Relaxed surfaces of MnZnGe2Co4 (P4/mmm)

Miller indices refer to the conventional cell with roughly a = 4.0 Å, c = 5.7 Å. A slab's termination, or an adsorbate's site, needn't be the most stable one. Unless it was free, the lattice is the bulk crystal's, which may come from another functional.

A (100) slab (8 Co, 4 Ge, 2 Mn and 2 Zn atoms, net moment 11.7 μB), relaxed in RPBE with the first 8 atoms held:
16
Lattice="4.0832 0 0 0 5.8204 0 0 0 20.4048" pbc="T T F"
Ge 0 2.91 5.746
Mn 0 0 5.798
Co 2.042 1.504 5.987
Co 2.042 4.317 5.987
Ge 2.042 0 7.932
Co 0 1.441 7.932
Zn 2.042 2.91 7.932
Co 0 4.38 7.932
Co 2.042 1.449 9.942
Co 2.042 4.371 9.942
Mn 0 0 9.959
Ge 0 2.91 9.99
Co 0 1.431 11.915
Co 0 4.389 11.915
Ge 2.042 0 11.97
Zn 2.042 2.91 12.321

A (100) slab (8 Co, 4 Ge, 2 Mn and 2 Zn atoms, net moment 11.7 μB), relaxed in RPBE with the first 8 atoms held:
16
Lattice="4.0832 0 0 0 5.8204 0 0 0 20.4048" pbc="T T F"
Zn 2.042 2.91 5.576
Ge 2.042 0 5.911
Co 0 1.436 5.984
Co 0 4.385 5.984
Mn 0 0 7.932
Co 2.042 1.441 7.932
Ge 0 2.91 7.932
Co 2.042 4.38 7.932
Zn 2.042 2.91 9.907
Ge 2.042 0 9.963
Co 0 1.433 9.987
Co 0 4.387 9.987
Co 2.042 1.521 11.886
Co 2.042 4.3 11.886
Mn 0 0 12.112
Ge 0 2.91 12.146

A (100) slab with H added as an adsorbate (16 Co, 8 Ge, 1 H, 4 Mn and 4 Zn atoms, net moment 22.9 μB), relaxed in RPBE with the first 16 atoms held:
33
Lattice="4.0832 5.8204 0 -4.0832 5.8204 0 0 0 20.4048" pbc="T T F"
Zn -2.042 2.91 5.576
Zn 2.042 2.91 5.576
Ge -2.042 5.82 5.911
Ge 2.042 5.82 5.911
Co 0 1.436 5.984
Co 0 4.385 5.984
Co 0 7.256 5.984
Co 0 10.205 5.984
Mn 0 0 7.932
Ge 0 2.91 7.932
Co -2.042 4.38 7.932
Co 2.042 4.38 7.932
Mn 0 5.82 7.932
Co -2.042 7.261 7.932
Co 2.042 7.261 7.932
Ge 0 8.731 7.932
Zn -2.042 2.932 9.913
Ge -2.042 5.82 9.938
Zn -2.042 8.709 9.913
Co -0.009 1.431 9.98
Co 0.009 4.389 9.981
Ge 2.042 5.82 9.99
Co 0.009 7.251 9.98
Co -0.009 10.21 9.981
Co -2.042 4.344 11.912
Co 2.042 4.252 11.882
Co -2.042 7.297 11.911
Co 2.042 7.389 11.882
Mn 0.038 5.821 12.144
Mn 4.045 5.821 12.144
Ge 0 2.91 12.159
Ge 0 8.731 12.159
H -2.042 5.821 12.819

A (100) slab with H added as an adsorbate (16 Co, 8 Ge, 1 H, 4 Mn and 4 Zn atoms, net moment 23.2 μB), relaxed in RPBE with the first 16 atoms held:
33
Lattice="4.0832 5.8204 0 -4.0832 5.8204 0 0 0 20.4048" pbc="T T F"
Ge 0 2.91 5.746
Ge 0 8.731 5.746
Mn 0 0 5.798
Mn 0 5.82 5.798
Co -2.042 4.317 5.987
Co 2.042 4.317 5.987
Co -2.042 7.324 5.987
Co 2.042 7.324 5.987
Co 0 1.441 7.932
Zn -2.042 2.91 7.932
Zn 2.042 2.91 7.932
Co 0 4.38 7.932
Ge -2.042 5.82 7.932
Ge 2.042 5.82 7.932
Co 0 7.261 7.932
Co 0 10.2 7.932
Ge 0 2.91 9.944
Mn 0 0.014 9.959
Co -2.049 4.367 9.951
Co 2.049 4.367 9.951
Mn 0 5.806 9.959
Co -2.034 7.274 9.951
Co 2.034 7.274 9.951
Ge 0 8.731 9.996
Co 0 1.502 11.914
Co 0 4.319 11.914
Co 0 7.205 11.921
Co 0 10.256 11.921
Ge -2.042 5.82 11.981
Ge 2.042 5.82 11.981
Zn -1.972 8.731 12.302
Zn 1.972 8.731 12.302
H 0 2.91 12.909

A (100) slab with N added as an adsorbate (16 Co, 8 Ge, 4 Mn, 1 N and 4 Zn atoms, net moment 22.8 μB), relaxed in RPBE with the first 16 atoms held:
33
Lattice="4.0832 5.8204 0 -4.0832 5.8204 0 0 0 20.4048" pbc="T T F"
Zn -2.042 2.91 5.576
Zn 2.042 2.91 5.576
Ge -2.042 5.82 5.911
Ge 2.042 5.82 5.911
Co 0 1.436 5.984
Co 0 4.385 5.984
Co 0 7.256 5.984
Co 0 10.205 5.984
Mn 0 0 7.932
Ge 0 2.91 7.932
Co -2.042 4.38 7.932
Co 2.042 4.38 7.932
Mn 0 5.82 7.932
Co -2.042 7.261 7.932
Co 2.042 7.261 7.932
Ge 0 8.731 7.932
Zn -2.04 2.936 9.936
Ge -2.041 5.82 9.936
Ge 2.043 5.82 9.874
Zn -2.04 8.705 9.936
Co -0.044 1.421 10.02
Co 0.046 4.4 10.02
Co 0.046 7.241 10.02
Co -0.044 10.22 10.02
Co -2.039 4.416 11.893
Co -2.039 7.225 11.893
Ge 0.003 2.91 12.149
Co 2.045 4.12 12.07
Co 2.045 7.521 12.07
Ge 0.003 8.731 12.149
Mn 0.088 5.821 12.18
Mn 4.001 5.821 12.18
N 2.045 5.821 12.621
